Relaxed structures from a DFT study of P on Rh's site at the 1/2⟨110⟩ 60° dislocation in Rh (Fm-3m)

They can include metastable forms and reference structures, such as a clean host or a free molecule. Learned potentials proposed many of the starting structures, and made any amorphous part.

The defect in the dipole's cell (PRh629), relaxed in PBEsol with the first 420 atoms held:
630
Lattice="40.6923 0 -0.6684 1.2043 26.2167 0.6924 0 0 8.0214" pbc="T T T"
Rh 39.639 9.877 -0.299
Rh 22.783 5.244 -0.15
Rh 38.204 7.618 -0.202
Rh 35.098 9.699 -0.171
Rh 36.579 11.949 -0.233
Rh 33.828 0.95 -0.06
Rh 35.337 3.162 -0.056
Rh 27.461 5.187 -0.125
Rh 32.133 5.243 -0.098
Rh 36.815 5.379 -0.078
Rh 24.398 7.395 -0.107
Rh 29.011 7.377 -0.102
Rh 19.806 7.525 -0.113
Rh 33.62 7.463 -0.122
Rh 25.966 9.565 -0.075
Rh 30.534 9.587 -0.102
Rh 21.406 9.667 -0.066
Rh 32.038 11.811 -0.119
Rh 38.6 1.124 0.007
Rh 40.088 3.338 0.003
Rh 2.021 7.829 0.24
Rh 0.868 5.543 0.703
Rh 36.815 22.917 0.705
Rh 38.303 25.131 0.701
Rh 2.701 1.299 0.774
Rh 40.088 20.876 0.786
Rh 41.566 23.092 0.764
Rh 7.524 1.367 0.937
Rh 4.237 3.482 0.891
Rh 40.325 14.306 0.942
Rh 38.699 18.637 0.91
Rh 12.33 1.321 1.006
Rh 9.119 3.534 1.036
Rh 40.47 7.722 1.049
Rh 38.845 12.043 1.031
Rh 37.264 16.377 1.008
Rh 13.991 3.427 1.091
Rh 5.761 5.64 1.101
Rh 37.373 9.78 1.11
Rh 35.793 14.118 1.095
Rh 29.797 5.202 1.227
Rh 20.435 5.313 1.179
Rh 34.471 5.305 1.249
Rh 15.682 5.508 1.171
Rh 10.679 5.668 1.161
Rh 22.096 7.448 1.227
Rh 26.704 7.371 1.234
Rh 31.317 7.41 1.23
Rh 35.918 7.533 1.186
Rh 17.535 7.624 1.223
Rh 13.092 7.872 1.235
Rh 32.817 9.634 1.207
Rh 34.31 11.87 1.167
Rh 36.211 1.033 1.312
Rh 32.972 3.09 1.255
Rh 37.709 3.246 1.306
Rh 39.172 5.462 1.281
Rh 8.712 7.89 1.279
Rh 23.683 9.601 1.267
Rh 28.251 9.561 1.252
Rh 19.139 9.757 1.275
Rh 14.644 9.988 1.295
Rh 10.167 10.113 1.344
Rh 16.198 12.118 1.341
Rh 4.257 7.856 1.431
Rh 5.706 10.07 1.444
Rh 7.198 12.293 1.428
Rh 11.697 12.292 1.371
Rh 13.247 14.443 1.402
Rh 8.709 14.504 1.432
Rh 14.805 16.59 1.442
Rh 2.382 25.305 1.436
Rh 2.685 12.212 1.54
Rh 4.172 14.444 1.496
Rh 1.112 16.556 1.548
Rh 5.676 16.668 1.478
Rh 10.244 16.691 1.451
Rh 2.59 18.792 1.498
Rh 7.199 18.879 1.478
Rh 11.812 18.861 1.483
Rh 4.077 21.012 1.474
Rh 13.427 21.012 1.526
Rh 8.749 21.069 1.501
Rh 5.6 23.218 1.488
Rh 7.151 25.407 1.544
Rh 1.209 9.975 1.613
Rh 15.054 23.141 1.586
Rh 10.326 23.24 1.551
Rh 11.919 25.398 1.622
Rh 35.906 25.035 1.999
Rh 0.304 1.219 2.051
Rh 1.797 3.434 2.077
Rh 37.731 20.793 2.1
Rh 39.194 23.009 2.075
Rh 40.692 25.222 2.07
Rh 5.11 1.342 2.204
Rh 40.986 18.722 2.196
Rh 9.931 1.367 2.315
Rh 6.673 3.512 2.323
Rh 3.327 5.594 2.303
Rh 41.111 12.137 2.288
Rh 39.531 16.474 2.272
Rh 36.434 18.532 2.334
Rh 14.732 1.227 2.363
Rh 16.392 3.313 2.441
Rh 11.568 3.517 2.406
Rh 39.639 9.877 2.374
Rh 36.579 11.949 2.441
Rh 38.059 14.212 2.351
Rh 22.783 5.244 2.524
Rh 27.461 5.187 2.549
Rh 18.073 5.403 2.511
Rh 13.223 5.612 2.504
Rh 8.193 5.663 2.482
Rh 38.204 7.618 2.472
Rh 35.098 9.699 2.502
Rh 33.828 0.95 2.613
Rh 35.337 3.162 2.617
Rh 32.133 5.243 2.576
Rh 36.815 5.379 2.596
Rh 24.398 7.395 2.567
Rh 29.011 7.377 2.572
Rh 19.806 7.525 2.561
Rh 33.62 7.463 2.552
Rh 15.296 7.746 2.563
Rh 10.905 7.923 2.589
Rh 25.966 9.565 2.599
Rh 30.534 9.587 2.572
Rh 21.406 9.667 2.608
Rh 16.886 9.868 2.619
Rh 32.038 11.811 2.554
Rh 38.6 1.124 2.681
Rh 40.088 3.338 2.677
Rh 6.492 7.859 2.666
Rh 7.936 10.096 2.723
Rh 12.404 10.082 2.652
Rh 18.446 12.002 2.666
Rh 13.949 12.223 2.691
Rh 9.446 12.31 2.731
Rh 15.511 14.36 2.73
Rh 4.946 12.263 2.812
Rh 6.442 14.485 2.795
Rh 10.978 14.492 2.751
Rh 3.393 16.621 2.843
Rh 7.96 16.694 2.798
Rh 12.528 16.655 2.783
Rh 4.893 18.845 2.82
Rh 14.114 18.809 2.823
Rh 9.506 18.885 2.816
Rh 1.739 20.95 2.801
Rh 6.413 21.054 2.822
Rh 3.238 23.165 2.794
Rh 4.764 25.371 2.82
Rh 2.021 7.829 2.913
Rh 3.464 10.04 2.855
Rh 1.901 14.385 2.884
Rh 11.086 21.055 2.852
Rh 7.963 23.243 2.859
Rh 12.687 23.206 2.908
Rh 9.538 25.418 2.928
Rh 14.3 25.339 2.979
Rh 2.701 1.299 3.447
Rh 0.868 5.543 3.376
Rh 36.815 22.917 3.379
Rh 41.566 23.092 3.438
Rh 38.303 25.131 3.375
Rh 40.088 20.876 3.459
Rh 7.524 1.367 3.611
Rh 4.237 3.482 3.565
Rh 40.325 14.306 3.616
Rh 38.699 18.637 3.584
Rh 12.33 1.321 3.679
Rh 9.119 3.534 3.71
Rh 40.47 7.722 3.722
Rh 38.845 12.043 3.705
Rh 37.264 16.377 3.682
Rh 13.991 3.427 3.765
Rh 15.682 5.508 3.845
Rh 5.761 5.64 3.775
Rh 10.679 5.668 3.835
Rh 37.373 9.78 3.784
Rh 34.31 11.87 3.84
Rh 35.793 14.118 3.769
Rh 32.972 3.09 3.929
Rh 29.797 5.202 3.901
Rh 20.435 5.313 3.852
Rh 34.471 5.305 3.923
Rh 22.096 7.448 3.901
Rh 26.704 7.371 3.908
Rh 31.317 7.41 3.904
Rh 35.918 7.533 3.86
Rh 17.535 7.624 3.897
Rh 13.092 7.872 3.909
Rh 23.683 9.601 3.941
Rh 28.251 9.561 3.926
Rh 32.817 9.634 3.881
Rh 19.139 9.757 3.949
Rh 36.211 1.033 3.985
Rh 37.709 3.246 3.98
Rh 39.172 5.462 3.955
Rh 8.712 7.89 3.953
Rh 14.644 9.988 3.969
Rh 10.167 10.113 4.018
Rh 16.198 12.118 4.015
Rh 11.697 12.292 4.044
Rh 4.257 7.856 4.105
Rh 5.706 10.07 4.117
Rh 7.198 12.293 4.102
Rh 13.247 14.443 4.076
Rh 8.709 14.504 4.106
Rh 14.805 16.59 4.116
Rh 10.244 16.691 4.125
Rh 4.077 21.012 4.148
Rh 2.382 25.305 4.11
Rh 2.685 12.212 4.213
Rh 4.172 14.444 4.17
Rh 1.112 16.556 4.222
Rh 5.676 16.668 4.152
Rh 2.59 18.792 4.172
Rh 7.199 18.879 4.152
Rh 11.812 18.861 4.156
Rh 13.427 21.012 4.2
Rh 8.749 21.069 4.175
Rh 5.6 23.218 4.161
Rh 10.326 23.24 4.225
Rh 7.151 25.407 4.217
Rh 1.209 9.975 4.286
Rh 15.054 23.141 4.26
Rh 11.919 25.398 4.295
Rh 0.304 1.219 4.725
Rh 39.194 23.009 4.749
Rh 35.906 25.035 4.672
Rh 40.692 25.222 4.744
Rh 1.797 3.434 4.751
Rh 37.731 20.793 4.774
Rh 5.11 1.342 4.877
Rh 39.531 16.474 4.946
Rh 40.986 18.722 4.87
Rh 14.732 1.227 5.036
Rh 9.931 1.367 4.989
Rh 6.672 3.512 4.996
Rh 3.327 5.594 4.977
Rh 39.639 9.877 5.048
Rh 41.111 12.137 4.962
Rh 38.059 14.212 5.025
Rh 36.434 18.532 5.008
Rh 16.392 3.313 5.115
Rh 11.568 3.517 5.079
Rh 38.204 7.618 5.146
Rh 36.579 11.949 5.114
Rh 22.783 5.244 5.198
Rh 27.461 5.187 5.223
Rh 32.133 5.243 5.25
Rh 18.073 5.403 5.184
Rh 13.223 5.612 5.177
Rh 8.193 5.663 5.156
Rh 24.398 7.395 5.241
Rh 29.011 7.377 5.246
Rh 19.806 7.525 5.234
Rh 33.62 7.463 5.226
Rh 15.296 7.746 5.237
Rh 30.534 9.587 5.246
Rh 35.098 9.699 5.176
Rh 32.038 11.811 5.228
Rh 33.828 0.95 5.287
Rh 35.337 3.162 5.291
Rh 40.088 3.338 5.35
Rh 36.815 5.379 5.27
Rh 6.492 7.859 5.34
Rh 10.905 7.923 5.263
Rh 25.966 9.565 5.272
Rh 21.406 9.667 5.282
Rh 16.886 9.868 5.293
Rh 12.404 10.082 5.325
Rh 18.446 12.002 5.34
Rh 38.6 1.124 5.354
Rh 7.936 10.096 5.397
Rh 13.949 12.223 5.365
Rh 9.446 12.31 5.404
Rh 15.511 14.36 5.403
Rh 10.978 14.492 5.425
Rh 3.464 10.04 5.529
Rh 4.946 12.263 5.486
Rh 6.442 14.485 5.469
Rh 3.393 16.621 5.517
Rh 7.96 16.694 5.472
Rh 12.528 16.655 5.456
Rh 4.893 18.845 5.494
Rh 14.114 18.809 5.497
Rh 9.506 18.885 5.49
Rh 1.739 20.95 5.475
Rh 6.413 21.054 5.496
Rh 11.086 21.055 5.526
Rh 3.238 23.165 5.468
Rh 7.963 23.243 5.533
Rh 4.764 25.371 5.494
Rh 2.021 7.829 5.587
Rh 1.901 14.385 5.557
Rh 12.687 23.206 5.582
Rh 9.538 25.418 5.602
Rh 14.3 25.339 5.653
Rh 0.868 5.543 6.05
Rh 38.303 25.131 6.049
Rh 2.701 1.299 6.121
Rh 40.088 20.876 6.133
Rh 36.815 22.917 6.052
Rh 41.566 23.092 6.112
Rh 4.237 3.482 6.239
Rh 7.524 1.367 6.284
Rh 40.325 14.306 6.29
Rh 38.699 18.637 6.258
Rh 12.33 1.321 6.353
Rh 13.991 3.427 6.438
Rh 9.119 3.534 6.383
Rh 5.761 5.64 6.449
Rh 40.47 7.722 6.396
Rh 38.845 12.043 6.378
Rh 35.793 14.118 6.442
Rh 37.264 16.377 6.356
Rh 20.435 5.313 6.526
Rh 15.682 5.508 6.518
Rh 10.679 5.668 6.509
Rh 35.918 7.533 6.533
Rh 37.373 9.78 6.457
Rh 34.31 11.87 6.514
Rh 32.972 3.09 6.603
Rh 29.797 5.202 6.575
Rh 34.471 5.305 6.596
Rh 39.172 5.462 6.629
Rh 22.096 7.448 6.574
Rh 26.704 7.371 6.581
Rh 31.317 7.41 6.577
Rh 17.535 7.624 6.571
Rh 8.712 7.89 6.627
Rh 13.092 7.872 6.583
Rh 23.683 9.601 6.614
Rh 28.251 9.561 6.599
Rh 32.817 9.634 6.554
Rh 19.139 9.757 6.622
Rh 14.644 9.988 6.643
Rh 36.211 1.033 6.659
Rh 37.709 3.246 6.654
Rh 10.167 10.113 6.691
Rh 16.198 12.118 6.689
Rh 11.697 12.292 6.718
Rh 4.257 7.856 6.778
Rh 5.706 10.071 6.791
Rh 7.198 12.293 6.775
Rh 4.172 14.444 6.843
Rh 13.247 14.443 6.75
Rh 8.709 14.504 6.78
Rh 14.805 16.59 6.79
Rh 5.676 16.668 6.826
Rh 10.244 16.691 6.799
Rh 2.59 18.792 6.846
Rh 7.199 18.879 6.826
Rh 11.812 18.861 6.83
Rh 4.077 21.012 6.821
Rh 8.749 21.069 6.848
Rh 5.6 23.218 6.835
Rh 2.382 25.305 6.784
Rh 2.685 12.212 6.887
Rh 1.112 16.556 6.895
Rh 13.427 21.012 6.874
Rh 15.054 23.141 6.934
Rh 10.326 23.24 6.898
Rh 7.151 25.407 6.891
Rh 1.209 9.975 6.96
Rh 11.919 25.398 6.969
Rh 35.906 25.035 7.346
Rh 0.304 1.219 7.398
Rh 1.797 3.434 7.424
Rh 37.731 20.793 7.447
Rh 39.194 23.009 7.422
Rh 40.692 25.222 7.417
Rh 40.986 18.722 7.544
Rh 5.11 1.342 7.551
Rh 41.111 12.137 7.635
Rh 39.531 16.474 7.62
Rh 14.732 1.227 7.71
Rh 9.931 1.367 7.662
Rh 6.672 3.512 7.67
Rh 3.327 5.594 7.651
Rh 38.059 14.212 7.698
Rh 36.434 18.532 7.681
Rh 16.392 3.313 7.788
Rh 11.568 3.517 7.753
Rh 8.193 5.663 7.829
Rh 18.073 5.403 7.858
Rh 13.223 5.612 7.851
Rh 15.296 7.746 7.911
Rh 10.905 7.924 7.936
Rh 6.492 7.859 8.014
Rh 16.886 9.868 7.967
Rh 12.404 10.082 7.999
Rh 18.446 12.002 8.014
Rh 13.949 12.223 8.038
Rh 7.936 10.096 8.07
Rh 9.446 12.31 8.078
Rh 15.511 14.36 8.078
Rh 6.442 14.485 8.143
Rh 10.978 14.492 8.1
Rh 7.96 16.694 8.146
Rh 12.528 16.655 8.131
Rh 1.739 20.95 8.149
Rh 3.238 23.165 8.142
Rh 3.464 10.04 8.202
Rh 4.946 12.263 8.16
Rh 1.901 14.385 8.232
Rh 3.393 16.621 8.191
Rh 4.893 18.845 8.168
Rh 14.114 18.809 8.171
Rh 9.506 18.885 8.164
Rh 6.413 21.054 8.171
Rh 11.086 21.055 8.2
Rh 7.963 23.243 8.207
Rh 4.764 25.371 8.168
Rh 12.687 23.206 8.256
Rh 14.3 25.339 8.327
Rh 9.538 25.418 8.276
Rh 19.524 1.009 -0.275
Rh 24.288 0.848 -0.225
Rh 29.063 0.85 -0.155
Rh 25.884 3.012 -0.166
Rh 21.158 3.115 -0.201
Rh 33.527 14.041 -0.168
Rh 30.607 3.036 -0.109
Rh 27.501 11.749 -0.06
Rh 29.012 13.957 -0.058
Rh 22.964 11.81 -0.03
Rh 24.513 13.959 0
Rh 26.039 16.138 0.03
Rh 27.513 18.313 0.08
Rh 30.468 20.61 0.294
Rh 22.207 22.821 0.304
Rh 27.076 22.697 0.406
Rh 23.882 24.915 0.402
Rh 31.983 22.772 0.51
Rh 28.709 24.894 0.465
Rh 33.512 24.958 0.61
Rh 35.349 20.712 0.682
Rh 17.129 1.119 1.043
Rh 26.672 0.833 1.139
Rh 21.91 0.913 1.087
Rh 18.781 3.207 1.119
Rh 34.187 18.427 1.126
Rh 31.451 0.888 1.236
Rh 23.524 3.047 1.151
Rh 28.246 3.012 1.197
Rh 25.124 5.199 1.2
Rh 31.265 13.989 1.232
Rh 32.745 16.211 1.185
Rh 25.232 11.764 1.295
Rh 29.768 11.769 1.251
Rh 20.704 11.906 1.319
Rh 26.762 13.94 1.314
Rh 28.267 16.142 1.319
Rh 25.319 18.957 1.255
Rh 22.265 14.038 1.353
Rh 17.765 14.255 1.381
Rh 23.825 16.179 1.379
Rh 19.33 16.389 1.423
Rh 29.723 18.384 1.366
Rh 20.931 18.515 1.474
Rh 16.407 18.73 1.486
Rh 22.888 20.607 1.543
Rh 18.118 20.852 1.54
Rh 28.08 20.576 1.623
Rh 19.806 22.947 1.612
Rh 24.609 22.707 1.724
Rh 21.476 25.028 1.701
Rh 16.685 25.249 1.66
Rh 32.899 20.661 1.779
Rh 29.559 22.746 1.758
Rh 26.283 24.879 1.764
Rh 31.112 24.917 1.866
Rh 34.419 22.824 1.981
Rh 24.292 0.855 2.447
Rh 19.521 1.01 2.398
Rh 35.002 16.28 2.432
Rh 29.067 0.854 2.52
Rh 25.885 3.013 2.508
Rh 21.159 3.11 2.474
Rh 33.527 14.04 2.506
Rh 30.611 3.04 2.566
Rh 27.502 11.747 2.613
Rh 22.963 11.811 2.644
Rh 29.012 13.955 2.618
Rh 30.502 16.176 2.595
Rh 31.954 18.386 2.6
Rh 24.514 13.969 2.669
Rh 20.015 14.144 2.705
Rh 26.026 16.183 2.664
Rh 21.579 16.276 2.741
Rh 27.469 18.348 2.731
Rh 17.074 16.499 2.771
Rh 23.165 18.371 2.78
Rh 18.683 18.632 2.818
Rh 20.494 20.749 2.882
Rh 15.765 20.942 2.872
Rh 17.423 23.052 2.937
Rh 30.483 20.615 2.976
Rh 22.204 22.821 2.974
Rh 19.076 25.143 3.013
Rh 25.611 20.689 3.077
Rh 27.14 22.744 3.075
Rh 23.876 24.932 3.079
Rh 28.706 24.897 3.136
Rh 31.991 22.777 3.185
Rh 33.514 24.96 3.284
Rh 35.344 20.711 3.355
Rh 17.129 1.119 3.717
Rh 26.676 0.836 3.812
Rh 21.914 0.906 3.761
Rh 23.524 3.047 3.826
Rh 18.781 3.205 3.793
Rh 34.189 18.425 3.801
Rh 31.448 0.887 3.91
Rh 28.247 3.013 3.871
Rh 25.124 5.199 3.874
Rh 29.769 11.766 3.926
Rh 31.266 13.988 3.906
Rh 32.746 16.21 3.859
Rh 25.232 11.761 3.966
Rh 20.7 11.897 3.992
Rh 22.262 14.035 4.025
Rh 26.76 13.958 3.978
Rh 28.267 16.157 3.982
Rh 29.713 18.382 4.03
Rh 17.766 14.255 4.054
Rh 23.816 16.172 4.051
Rh 19.331 16.389 4.096
Rh 25.313 18.341 4.11
Rh 20.937 18.513 4.14
Rh 16.409 18.731 4.16
Rh 23 20.647 4.216
Rh 18.131 20.854 4.21
Rh 28.069 20.585 4.268
Rh 19.806 22.95 4.286
Rh 16.685 25.249 4.334
Rh 29.556 22.743 4.439
Rh 24.632 22.752 4.384
Rh 26.281 24.888 4.444
Rh 21.468 25.031 4.372
Rh 32.906 20.659 4.453
Rh 31.109 24.915 4.539
Rh 34.419 22.825 4.655
Rh 24.292 0.852 5.124
Rh 19.523 1.01 5.074
Rh 21.158 3.113 5.145
Rh 35.002 16.28 5.107
Rh 29.058 0.846 5.192
Rh 25.885 3.014 5.183
Rh 30.609 3.037 5.239
Rh 33.527 14.04 5.18
Rh 22.963 11.812 5.317
Rh 27.497 11.765 5.285
Rh 24.514 13.957 5.344
Rh 29.013 13.96 5.287
Rh 30.504 16.175 5.266
Rh 31.949 18.384 5.27
Rh 20.014 14.141 5.378
Rh 26.047 16.127 5.356
Rh 21.571 16.27 5.418
Rh 17.076 16.5 5.444
Rh 27.502 18.349 5.416
Rh 23.131 18.379 5.465
Rh 18.69 18.63 5.488
Rh 20.487 20.749 5.537
Rh 15.77 20.942 5.543
Rh 30.492 20.607 5.636
Rh 22.212 22.833 5.642
Rh 17.424 23.052 5.611
Rh 25.451 20.556 5.686
Rh 27.088 22.715 5.724
Rh 19.076 25.143 5.687
Rh 23.878 24.933 5.754
Rh 28.685 24.879 5.815
Rh 31.986 22.773 5.859
Rh 35.347 20.712 6.029
Rh 33.513 24.958 5.958
Rh 21.909 0.915 6.44
Rh 17.129 1.119 6.391
Rh 26.669 0.83 6.486
Rh 23.523 3.047 6.499
Rh 28.244 3.01 6.545
Rh 18.781 3.206 6.467
Rh 25.124 5.199 6.548
Rh 32.745 16.212 6.532
Rh 34.186 18.428 6.474
Rh 31.448 0.885 6.582
Rh 25.232 11.758 6.642
Rh 29.768 11.769 6.598
Rh 31.265 13.989 6.58
Rh 20.698 11.895 6.665
Rh 26.763 13.942 6.661
Rh 22.26 14.027 6.7
Rh 17.765 14.253 6.729
Rh 23.807 16.15 6.733
Rh 28.272 16.153 6.658
Rh 29.721 18.393 6.712
Rh 19.326 16.389 6.77
Rh 25.313 18.255 6.761
Rh 20.931 18.522 6.828
Rh 16.409 18.73 6.832
Rh 22.82 20.614 6.882
Rh 28.019 20.567 6.943
Rh 18.123 20.853 6.885
Rh 19.811 22.949 6.958
Rh 21.479 25.029 7.045
Rh 16.685 25.249 7.008
Rh 32.903 20.663 7.13
Rh 24.611 22.673 7.09
Rh 29.556 22.735 7.103
Rh 26.28 24.878 7.117
Rh 31.106 24.912 7.212
Rh 34.421 22.825 7.33
Rh 35.001 16.28 7.78
Rh 30.502 16.176 7.941
Rh 31.952 18.39 7.949
P 25.846 20.782 7.984
Rh 20.012 14.141 8.051
Rh 21.569 16.267 8.093
Rh 17.074 16.499 8.119
Rh 23.14 18.359 8.135
Rh 18.681 18.632 8.166
Rh 20.48 20.751 8.229
Rh 15.772 20.942 8.217
Rh 17.425 23.053 8.284
Rh 19.077 25.143 8.36
